Relaxed structures: I41/amd YVO4(100) on I41/amd TbVO4(100)

1 cell of YVO4(100) on 1 of TbVO4(100), with [001] along [001]; the film is strained by +0.3% and +0.1% in the plane and +0.2% along its normal. The learned potential PET-MAD placed the film on the substrate, for up to three pairs of terminations. DFT then relaxed up to 6 Å on each side of the interface, with the rest of the substrate held and the rest of the film rigid, and the same atoms of each slab alone.

The interface (96 O, 12 Tb, 24 V and 12 Y atoms), relaxed in r2SCAN+rVV10:
144
Lattice="6.2928 0 0 0 7.1275 0 0 0 56" pbc="T T F"
O 5.886 0 7.205
O 5.13 3.56 7.204
O 3.586 1.299 8.338
O 1.139 2.259 8.337
O 1.138 4.865 8.332
O 3.589 5.822 8.335
V 6.288 3.562 8.39
V 4.729 7.125 8.392
Tb 3.191 3.56 8.527
Tb 1.532 7.125 8.526
O 5.225 3.563 9.766
O 5.793 7.122 9.768
O 2.68 3.564 10.699
O 2.043 7.124 10.7
V 3.149 0 12.009
O 4.236 1.311 12.014
O 0.488 2.252 12.015
V 1.573 3.563 12.008
Tb 4.731 3.563 11.988
O 0.484 4.873 12.016
O 4.236 5.816 12.019
Tb 6.285 7.127 11.99
O 2.053 0 13.311
O 2.667 3.564 13.311
O 5.813 0 14.246
O 5.199 3.564 14.246
Tb 1.573 0 15.56
V 4.72 0 15.56
O 3.626 1.314 15.56
O 1.093 2.249 15.56
V 0 3.564 15.56
Tb 3.146 3.564 15.56
O 1.093 4.878 15.56
O 3.626 5.813 15.56
O 5.813 0 16.875
O 5.199 3.564 16.875
O 2.053 0 17.81
O 2.667 3.564 17.81
Tb 0 0 19.124
V 3.146 0 19.124
O 4.24 1.314 19.124
O 0.48 2.249 19.124
V 1.573 3.564 19.124
Tb 4.72 3.564 19.124
O 0.48 4.878 19.124
O 4.24 5.813 19.124
O 2.053 0 20.438
O 2.667 3.564 20.438
O 5.813 0 21.373
O 5.199 3.564 21.373
V 4.718 -0.001 22.682
O 3.627 1.31 22.685
O 1.091 2.252 22.684
V 0 3.563 22.682
Tb 3.147 3.563 22.686
O 1.092 4.873 22.683
O 3.628 5.816 22.682
Tb 1.571 7.127 22.685
O 5.2 3.563 23.991
O 5.811 7.125 23.991
O 2.664 3.561 24.935
O 2.054 7.121 24.935
O 4.237 1.305 26.239
O 0.481 2.248 26.238
V 1.571 3.559 26.245
Tb 4.718 3.559 26.241
O 0.48 4.869 26.244
O 4.237 5.813 26.243
Tb 0 7.122 26.241
V 3.146 7.123 26.245
O 2.664 3.557 27.555
O 2.053 7.122 27.555
O 5.201 3.554 28.488
O 5.808 7.121 28.488
O 3.624 1.305 29.796
O 1.093 2.242 29.795
V 0.003 3.555 29.796
Y 3.149 3.555 29.794
O 1.092 4.869 29.79
O 3.625 5.805 29.79
Y 1.568 7.119 29.793
V 4.713 7.119 29.796
O 5.2 3.554 31.104
O 5.81 7.118 31.104
O 2.662 3.553 32.03
O 2.055 7.116 32.03
O 4.235 1.302 33.343
O 0.482 2.239 33.343
V 1.571 3.553 33.342
Y 4.715 3.553 33.339
O 0.479 4.864 33.343
O 4.237 5.804 33.342
Y 0.001 7.116 33.339
V 3.146 7.115 33.342
O 2.672 3.555 34.647
O 2.045 7.112 34.647
O 5.191 3.552 35.577
O 5.819 7.117 35.576
O 3.606 1.281 36.89
O 1.107 2.258 36.888
Y 3.147 3.552 36.89
V 6.289 3.551 36.891
O 1.105 4.847 36.893
O 3.615 5.821 36.89
Y 1.57 7.115 36.89
V 4.72 7.117 36.89
O 5.191 3.548 38.205
O 5.819 7.119 38.205
O 2.672 3.553 39.134
O 2.045 7.116 39.134
O 0.468 2.257 40.448
V 1.574 3.554 40.448
Y 4.716 3.552 40.448
O 0.459 4.844 40.448
O 4.253 5.822 40.445
Y 0.001 7.116 40.448
V 3.143 7.115 40.448
O 4.252 1.283 40.451
O 2.672 3.555 41.762
O 2.045 7.112 41.762
O 5.191 3.552 42.691
O 5.819 7.117 42.691
O 3.63 1.297 43.985
O 1.086 2.242 43.982
Y 3.135 3.551 44.015
V 6.291 3.552 43.992
O 1.086 4.863 43.987
O 3.635 5.805 43.986
Y 1.584 7.116 44.017
V 4.721 7.116 43.992
O 5.188 3.547 45.303
O 5.825 7.118 45.304
O 2.644 3.547 46.236
O 2.078 7.115 46.238
Y 4.677 3.55 47.478
Y 0.043 7.112 47.477
V 1.581 3.549 47.613
V 3.141 7.114 47.614
O 4.284 1.29 47.671
O 0.44 2.246 47.668
O 0.437 4.851 47.666
O 4.284 5.812 47.667
O 2.736 3.553 48.8
O 1.984 7.111 48.8

The slab of I41/amd TbVO4(100) alone (48 O, 12 Tb and 12 V atoms), relaxed in r2SCAN+rVV10:
72
Lattice="6.2928 0 0 0 7.1275 0 0 0 33.6" pbc="T T F"
O 5.886 0 6.663
O 5.13 3.56 6.662
O 3.586 1.299 7.796
O 1.139 2.259 7.795
V 6.288 3.562 7.848
O 1.138 4.865 7.79
O 3.589 5.822 7.794
V 4.729 7.125 7.85
Tb 3.191 3.56 7.985
Tb 1.532 7.125 7.984
O 5.225 3.563 9.224
O 5.793 7.122 9.226
O 2.68 3.564 10.157
O 2.043 7.124 10.158
Tb 4.731 3.563 11.446
Tb 6.285 7.127 11.448
V 3.149 0 11.467
O 4.236 1.311 11.472
O 0.488 2.252 11.473
V 1.573 3.563 11.466
O 0.484 4.873 11.474
O 4.236 5.816 11.477
O 2.053 0 12.769
O 2.667 3.564 12.769
O 5.813 0 13.704
O 5.199 3.564 13.704
Tb 1.573 0 15.018
V 4.72 0 15.018
O 3.626 1.314 15.018
O 1.093 2.249 15.018
V 0 3.564 15.018
Tb 3.146 3.564 15.018
O 1.093 4.878 15.018
O 3.626 5.813 15.018
O 5.813 0 16.333
O 5.199 3.564 16.333
O 2.053 0 17.268
O 2.667 3.564 17.268
Tb 0 0 18.582
V 3.146 0 18.582
O 4.24 1.314 18.582
O 0.48 2.249 18.582
V 1.573 3.564 18.582
Tb 4.72 3.564 18.582
O 0.48 4.878 18.582
O 4.24 5.813 18.582
O 2.053 0 19.897
O 2.667 3.564 19.897
O 5.813 0 20.832
O 5.199 3.564 20.832
V 4.723 0.001 22.138
O 3.637 1.312 22.133
O 1.083 2.253 22.134
V 6.289 3.565 22.138
O 1.083 4.876 22.132
O 3.636 5.817 22.133
Tb 1.586 0.001 22.157
Tb 3.134 3.565 22.156
O 5.827 0.001 23.448
O 5.185 3.566 23.449
O 2.078 0.002 24.393
O 2.64 3.567 24.392
Tb 0.033 0.003 25.64
Tb 4.685 3.567 25.639
V 3.133 0.003 25.77
O 4.274 1.307 25.817
O 0.443 2.264 25.817
V 1.585 3.567 25.769
O 0.443 4.871 25.817
O 4.275 5.827 25.819
O 1.985 0.004 26.964
O 2.732 3.567 26.964

The strained slab of I41/amd YVO4(100) alone (48 O, 12 V and 12 Y atoms), relaxed in r2SCAN+rVV10:
72
Lattice="6.2928 0 0 0 7.1275 0 0 0 33.6" pbc="T T F"
O 5.131 3.549 6.667
O 5.88 7.113 6.667
O 3.587 1.292 7.808
O 1.131 2.243 7.809
O 1.131 4.856 7.807
O 3.588 5.806 7.808
V 6.283 3.549 7.859
V 4.727 7.113 7.859
Y 3.187 3.549 7.987
Y 1.53 7.113 7.987
O 5.227 3.549 9.236
O 5.784 7.113 9.236
O 2.677 3.55 10.164
O 2.04 7.113 10.164
O 4.228 1.3 11.483
O 0.489 2.236 11.483
V 1.574 3.55 11.476
Y 4.729 3.55 11.457
O 0.488 4.863 11.481
O 4.229 5.8 11.481
V 3.142 7.113 11.476
Y 6.28 7.114 11.457
O 2.672 3.554 12.778
O 2.044 7.11 12.778
O 5.191 3.551 13.707
O 5.818 7.115 13.707
O 3.606 1.279 15.021
O 1.107 2.256 15.018
V 6.289 3.55 15.021
Y 3.147 3.55 15.021
O 1.105 4.845 15.024
O 3.614 5.82 15.021
Y 1.569 7.114 15.021
V 4.72 7.116 15.021
O 5.191 3.546 16.335
O 5.818 7.117 16.335
O 2.672 3.551 17.264
O 2.044 7.114 17.265
O 4.252 1.281 18.581
O 0.468 2.256 18.579
V 1.574 3.552 18.579
Y 4.716 3.55 18.579
O 0.459 4.843 18.579
O 4.253 5.82 18.576
Y 0.001 7.114 18.579
V 3.143 7.114 18.579
O 2.672 3.554 19.893
O 2.044 7.11 19.893
O 5.191 3.551 20.822
O 5.818 7.115 20.822
O 3.63 1.295 22.116
O 1.086 2.24 22.113
Y 3.135 3.55 22.146
V 6.291 3.55 22.123
O 1.085 4.861 22.118
O 3.635 5.803 22.117
Y 1.584 7.115 22.148
V 4.721 7.114 22.123
O 5.187 3.546 23.434
O 5.825 7.116 23.435
O 2.643 3.546 24.367
O 2.077 7.114 24.369
Y 4.676 3.548 25.609
Y 0.043 7.11 25.608
V 1.58 3.547 25.743
V 3.141 7.113 25.745
O 4.283 1.288 25.802
O 0.44 2.244 25.798
O 0.437 4.849 25.797
O 4.284 5.81 25.798
O 2.736 3.551 26.93
O 1.983 7.109 26.931
